Relaxed structures: Pnma Ni2Si(100) on Pnma Sb2S3(101)

5 cells of Ni2Si(100) on 2 of Sb2S3(101), with [011] along [010]; the film is strained by −0.2% and −4.7% in the plane and +4.1% along its normal. The learned potential PET-MAD placed the film on the substrate, for up to three pairs of terminations. DFT then relaxed up to 6 Å on each side of the interface, with the rest of the substrate held and the rest of the film rigid, and the same atoms of each slab alone.

The interface (100 Ni, 72 S, 48 Sb and 50 Si atoms), relaxed in r2SCAN+rVV10:
270
Lattice="7.6777 0 0 0 16.0262 0 0 0 51.2" pbc="T T F"
S 2.878 14.323 6.87
S 6.717 14.323 6.87
S 0.963 11.507 8.19
S 4.802 11.507 8.19
Sb 0.959 13.998 8.447
Sb 4.797 13.998 8.447
S 0.954 8.05 8.588
S 4.793 8.05 8.588
Sb 2.872 6.458 8.941
Sb 6.711 6.458 8.941
Sb 2.887 10.725 9.882
Sb 6.726 10.725 9.882
S 0.957 4.126 9.958
S 4.796 4.126 9.958
Sb 2.879 2.115 10.441
Sb 6.718 2.115 10.441
S 2.88 12.975 10.841
S 6.719 12.975 10.841
S 0.958 0.448 11.226
S 4.797 0.448 11.226
S 2.874 6.793 11.401
S 6.713 6.793 11.401
S 0.963 10.221 11.967
S 4.802 10.221 11.967
Sb 0.95 5.087 12.221
Sb 4.789 5.087 12.221
S 2.881 3.066 12.698
S 6.72 3.066 12.698
Sb 0.956 12.537 12.8
Sb 4.795 12.537 12.8
Sb 0.96 0.814 13.737
Sb 4.799 0.814 13.737
S 2.879 15.173 13.876
S 6.718 15.173 13.876
Sb 2.879 9.296 14.196
Sb 6.718 9.296 14.196
S 2.879 11.801 14.522
S 6.718 11.801 14.522
S 2.879 6.206 14.849
S 6.718 6.206 14.849
S 0.96 9.19 15.866
S 4.799 9.19 15.866
S 0.96 3.594 16.193
S 4.799 3.594 16.193
Sb 0.96 6.1 16.518
Sb 4.799 6.1 16.518
S 0.96 0.222 16.839
S 4.799 0.222 16.839
Sb 2.879 14.581 16.978
Sb 6.718 14.581 16.978
Sb 2.879 2.832 17.902
Sb 6.718 2.832 17.902
S 0.96 12.333 17.984
S 4.799 12.333 17.984
Sb 2.879 10.304 18.454
Sb 6.718 10.304 18.454
S 2.879 5.137 18.786
S 6.718 5.137 18.786
S 0.96 8.61 19.249
S 4.799 8.61 19.249
S 2.879 14.956 19.477
S 6.718 14.956 19.477
S 0.96 2.402 19.94
S 4.799 2.402 19.94
Sb 0.96 13.263 20.272
Sb 4.799 13.263 20.272
S 2.879 11.233 20.742
S 6.718 11.233 20.742
Sb 0.96 4.708 20.824
Sb 4.799 4.708 20.824
Sb 0.96 8.985 21.748
Sb 4.799 8.985 21.748
S 2.879 7.317 21.887
S 6.718 7.317 21.887
Sb 2.879 1.44 22.207
Sb 6.718 1.44 22.207
S 2.879 3.946 22.533
S 6.718 3.946 22.533
S 2.879 14.377 22.86
S 6.718 14.377 22.86
S 0.96 1.334 23.877
S 4.799 1.334 23.877
S 0.96 11.765 24.204
S 4.799 11.765 24.204
Sb 0.96 14.271 24.53
Sb 4.799 14.271 24.53
S 0.96 8.393 24.85
S 4.799 8.393 24.85
Sb 2.879 6.726 24.989
Sb 6.718 6.726 24.989
Sb 2.805 11.009 25.877
Sb 6.769 11.042 25.876
S 1.166 4.39 26.105
S 5.095 4.184 26.198
Sb 3.385 2.317 26.625
S 2.888 13.376 26.692
S 6.624 13.392 26.769
Sb 7.088 1.742 26.866
S 1.163 0.046 27.301
S 5.011 0.522 27.414
S 6.799 7.019 27.468
S 3.097 6.946 27.565
S 0.923 10.918 27.832
S 4.66 10.611 27.968
Sb 4.992 5.448 28.324
Sb 0.918 13.579 28.311
Sb 1.241 4.961 28.429
S 3.132 3.291 28.942
S 7.29 2.867 29.182
Sb 6.561 9.351 29.48
Sb 4.574 12.643 29.481
Sb 2.697 9.337 29.553
Sb 1.355 1.214 30.35
S 4.648 8.096 30.603
S 7.194 15.351 30.61
S 6.5 11.6 30.68
Sb 5.361 1.104 30.766
S 2.75 11.513 30.872
S 3.754 15.142 31.211
S 0.803 8.678 31.286
Ni 1.505 1.787 32.727
Ni 7.647 14.639 32.653
Si 1.135 3.945 32.817
Si 5.086 3.96 32.767
Ni 3.08 4.933 32.849
Ni 4.63 8.148 32.757
Ni 6.247 11.354 32.803
Si 3.403 0.671 32.869
Si 0.551 10.257 32.94
Si 1.908 13.641 32.949
Si 6.536 7.032 32.951
Ni 2.485 11.412 33.116
Ni 5.357 1.75 33.244
Si 7.373 0.742 33.313
Ni 6.944 4.937 33.4
Si 2.853 7.032 33.43
Ni 0.81 7.983 33.421
Si 4.455 10.255 33.426
Si 5.965 13.482 33.413
Ni 3.907 14.499 33.388
Ni 3.248 2.854 34.052
Ni 4.826 6.034 34.136
Ni 6.426 9.225 34.115
Ni 0.325 12.447 34.082
Ni 1.691 15.712 34.136
Ni 7.598 2.693 34.484
Ni 1.37 5.717 34.526
Ni 2.875 9.062 34.459
Ni 4.483 12.239 34.524
Ni 6.035 15.439 34.551
Ni 3.842 0.558 35.096
Ni 5.356 3.729 35.074
Ni 6.905 6.952 35.212
Ni 0.759 10.153 35.192
Ni 2.328 13.404 35.172
Si 1.852 1.63 35.344
Si 3.367 4.762 35.346
Si 4.891 8.011 35.303
Si 6.453 11.211 35.323
Si 0.311 14.402 35.355
Si 5.73 1.593 35.582
Si 2.632 11.224 35.558
Si 7.218 4.777 35.695
Si 1.095 7.985 35.71
Si 4.196 14.429 35.695
Ni 0.012 0.555 35.986
Ni 1.527 3.743 36.032
Ni 3.066 6.934 35.973
Ni 4.593 10.153 35.972
Ni 6.157 13.345 36.007
Ni 3.76 2.581 36.607
Ni 5.266 5.776 36.624
Ni 6.777 9.015 36.64
Ni 0.688 12.213 36.61
Ni 2.212 15.444 36.62
Ni 6.956 2.911 37.041
Ni 2.378 9.369 37.037
Ni 3.901 12.532 37.042
Ni 5.45 15.786 37.047
Ni 0.843 6.131 37.074
Ni 1.515 1.771 37.632
Ni 3.057 4.972 37.632
Ni 4.575 8.178 37.608
Ni 6.121 11.385 37.623
Ni 7.658 14.592 37.636
Si 3.487 0.737 37.939
Si 5.018 3.927 37.935
Si 6.552 7.136 37.923
Si 0.416 10.346 37.927
Si 1.957 13.553 37.922
Si 7.329 0.733 38.258
Si 1.187 3.939 38.258
Si 2.722 7.144 38.258
Si 4.258 10.349 38.258
Si 5.793 13.554 38.258
Ni 5.354 1.775 38.543
Ni 6.889 4.981 38.543
Ni 0.747 8.186 38.543
Ni 2.283 11.391 38.543
Ni 3.818 14.596 38.543
Ni 3.149 2.902 39.155
Ni 4.684 6.108 39.155
Ni 6.22 9.313 39.155
Ni 0.078 12.518 39.155
Ni 1.613 15.723 39.155
Ni 7.583 2.596 39.579
Ni 1.441 5.801 39.579
Ni 2.976 9.006 39.579
Ni 4.512 12.212 39.579
Ni 6.047 15.417 39.579
Ni 3.824 0.543 40.16
Ni 5.36 3.749 40.16
Ni 6.895 6.954 40.16
Ni 0.753 10.159 40.16
Ni 2.288 13.364 40.16
Si 1.861 1.582 40.528
Si 3.397 4.787 40.528
Si 4.932 7.993 40.528
Si 6.468 11.198 40.528
Si 0.326 14.403 40.528
Si 5.659 1.602 40.836
Si 7.194 4.808 40.836
Si 1.052 8.013 40.836
Si 2.588 11.218 40.836
Si 4.123 14.423 40.836
Ni 7.662 0.546 41.127
Ni 1.52 3.752 41.127
Ni 3.055 6.957 41.127
Ni 4.591 10.162 41.127
Ni 6.127 13.367 41.127
Ni 3.716 2.616 41.668
Ni 5.252 5.822 41.668
Ni 6.787 9.027 41.668
Ni 0.645 12.232 41.668
Ni 2.18 15.437 41.668
Ni 7.069 2.875 42.017
Ni 0.927 6.08 42.017
Ni 2.463 9.286 42.017
Ni 3.998 12.491 42.017
Ni 5.534 15.696 42.017
Ni 1.529 1.738 42.776
Ni 3.064 4.944 42.776
Ni 4.6 8.149 42.776
Ni 6.135 11.354 42.776
Ni 7.671 14.559 42.776
Ni 5.356 1.745 43.319
Ni 6.891 4.95 43.319
Ni 0.749 8.156 43.319
Ni 2.284 11.361 43.319
Ni 3.82 14.566 43.319
Si 3.478 0.702 43.499
Si 7.372 0.69 43.484
Si 1.23 3.896 43.484
Si 5.014 3.907 43.499
Si 2.765 7.101 43.484
Si 6.549 7.112 43.499
Si 0.407 10.317 43.499
Si 4.301 10.306 43.484
Si 1.943 13.523 43.499
Si 5.836 13.511 43.484
Ni 3.167 2.86 44.131
Ni 4.703 6.065 44.131
Ni 6.238 9.27 44.131
Ni 0.096 12.475 44.131
Ni 1.632 15.681 44.131
Ni 7.264 2.746 44.397
Ni 1.122 5.951 44.397
Ni 2.657 9.156 44.397
Ni 4.193 12.361 44.397
Ni 5.729 15.566 44.397

The strained slab of Pnma Ni2Si(100) alone (100 Ni and 50 Si atoms), relaxed in r2SCAN+rVV10:
150
Lattice="7.6777 0 0 0 16.0262 0 0 0 25.6" pbc="T T F"
Si 3.613 0.64 7.009
Ni 1.604 1.711 7.021
Si 5.149 3.845 7.009
Ni 3.14 4.917 7.021
Si 6.685 7.05 7.009
Ni 4.676 8.122 7.021
Si 0.542 10.256 7.009
Ni 6.211 11.327 7.021
Si 2.078 13.46 7.009
Ni 0.069 14.532 7.021
Si 7.401 0.667 7.392
Si 1.259 3.872 7.394
Si 2.794 7.078 7.392
Si 4.33 10.283 7.393
Si 5.865 13.488 7.393
Ni 5.442 1.716 7.621
Ni 6.978 4.921 7.621
Ni 0.836 8.126 7.621
Ni 2.371 11.331 7.621
Ni 3.907 14.537 7.621
Ni 3.34 2.822 8.198
Ni 4.875 6.028 8.198
Ni 6.41 9.233 8.198
Ni 0.268 12.438 8.198
Ni 1.804 15.643 8.198
Ni 7.517 2.621 8.664
Ni 1.375 5.827 8.663
Ni 2.911 9.031 8.664
Ni 4.446 12.237 8.663
Ni 5.982 15.442 8.663
Ni 3.821 0.555 9.344
Ni 5.357 3.76 9.344
Ni 6.892 6.965 9.344
Ni 0.75 10.17 9.344
Ni 2.286 13.375 9.344
Si 1.826 1.594 9.446
Si 3.361 4.8 9.446
Si 4.897 8.005 9.446
Si 6.432 11.21 9.446
Si 0.29 14.415 9.446
Si 5.692 1.594 9.885
Si 7.227 4.8 9.884
Si 1.085 8.005 9.885
Si 2.62 11.21 9.885
Si 4.156 14.415 9.885
Ni 7.668 0.533 10.12
Ni 1.525 3.738 10.119
Ni 3.061 6.944 10.12
Ni 4.596 10.149 10.12
Ni 6.132 13.354 10.119
Ni 3.708 2.607 10.775
Ni 5.244 5.812 10.775
Ni 6.779 9.018 10.775
Ni 0.637 12.223 10.775
Ni 2.172 15.428 10.775
Ni 6.975 2.93 11.234
Ni 0.832 6.136 11.234
Ni 2.368 9.341 11.234
Ni 3.903 12.546 11.234
Ni 5.439 15.751 11.234
Ni 1.51 1.763 11.752
Ni 3.046 4.968 11.752
Ni 4.581 8.174 11.753
Ni 6.117 11.379 11.752
Ni 7.652 14.584 11.752
Si 3.478 0.727 12.076
Si 5.014 3.933 12.076
Si 6.55 7.138 12.076
Si 0.407 10.343 12.076
Si 1.943 13.548 12.076
Si 7.328 0.727 12.41
Si 1.186 3.932 12.41
Si 2.721 7.137 12.41
Si 4.257 10.342 12.41
Si 5.793 13.548 12.41
Ni 5.353 1.769 12.695
Ni 6.889 4.974 12.695
Ni 0.746 8.179 12.695
Ni 2.282 11.384 12.695
Ni 3.817 14.59 12.695
Ni 3.148 2.896 13.307
Ni 4.684 6.101 13.307
Ni 6.219 9.306 13.307
Ni 0.077 12.511 13.307
Ni 1.613 15.717 13.307
Ni 7.582 2.589 13.731
Ni 1.44 5.795 13.731
Ni 2.975 9 13.731
Ni 4.511 12.205 13.731
Ni 6.046 15.41 13.731
Ni 3.823 0.537 14.312
Ni 5.359 3.742 14.312
Ni 6.894 6.947 14.312
Ni 0.752 10.152 14.312
Ni 2.288 13.358 14.312
Si 1.86 1.576 14.68
Si 3.396 4.781 14.68
Si 4.931 7.986 14.68
Si 6.467 11.191 14.68
Si 0.325 14.396 14.68
Si 5.658 1.596 14.988
Si 7.194 4.801 14.988
Si 1.051 8.006 14.988
Si 2.587 11.211 14.988
Si 4.122 14.417 14.988
Ni 7.661 0.54 15.279
Ni 1.519 3.745 15.279
Ni 3.055 6.95 15.279
Ni 4.59 10.155 15.279
Ni 6.126 13.361 15.279
Ni 3.715 2.61 15.82
Ni 5.251 5.815 15.82
Ni 6.786 9.02 15.82
Ni 0.644 12.226 15.82
Ni 2.18 15.431 15.82
Ni 7.068 2.869 16.169
Ni 0.926 6.074 16.169
Ni 2.462 9.279 16.169
Ni 3.997 12.484 16.169
Ni 5.533 15.689 16.169
Ni 1.528 1.732 16.928
Ni 3.063 4.937 16.928
Ni 4.599 8.142 16.928
Ni 6.134 11.347 16.928
Ni 7.67 14.553 16.928
Ni 5.355 1.738 17.471
Ni 6.89 4.944 17.471
Ni 0.748 8.149 17.471
Ni 2.284 11.354 17.471
Ni 3.819 14.559 17.471
Si 7.371 0.684 17.636
Si 1.229 3.889 17.636
Si 2.764 7.094 17.636
Si 4.3 10.3 17.636
Si 5.835 13.505 17.636
Si 3.478 0.695 17.651
Si 5.013 3.9 17.651
Si 6.549 7.105 17.651
Si 0.406 10.311 17.651
Si 1.942 13.516 17.651
Ni 3.167 2.853 18.283
Ni 4.702 6.058 18.283
Ni 6.237 9.263 18.283
Ni 0.095 12.469 18.283
Ni 1.631 15.674 18.283
Ni 7.263 2.739 18.549
Ni 1.121 5.944 18.549
Ni 2.657 9.149 18.549
Ni 4.192 12.355 18.549
Ni 5.728 15.56 18.549
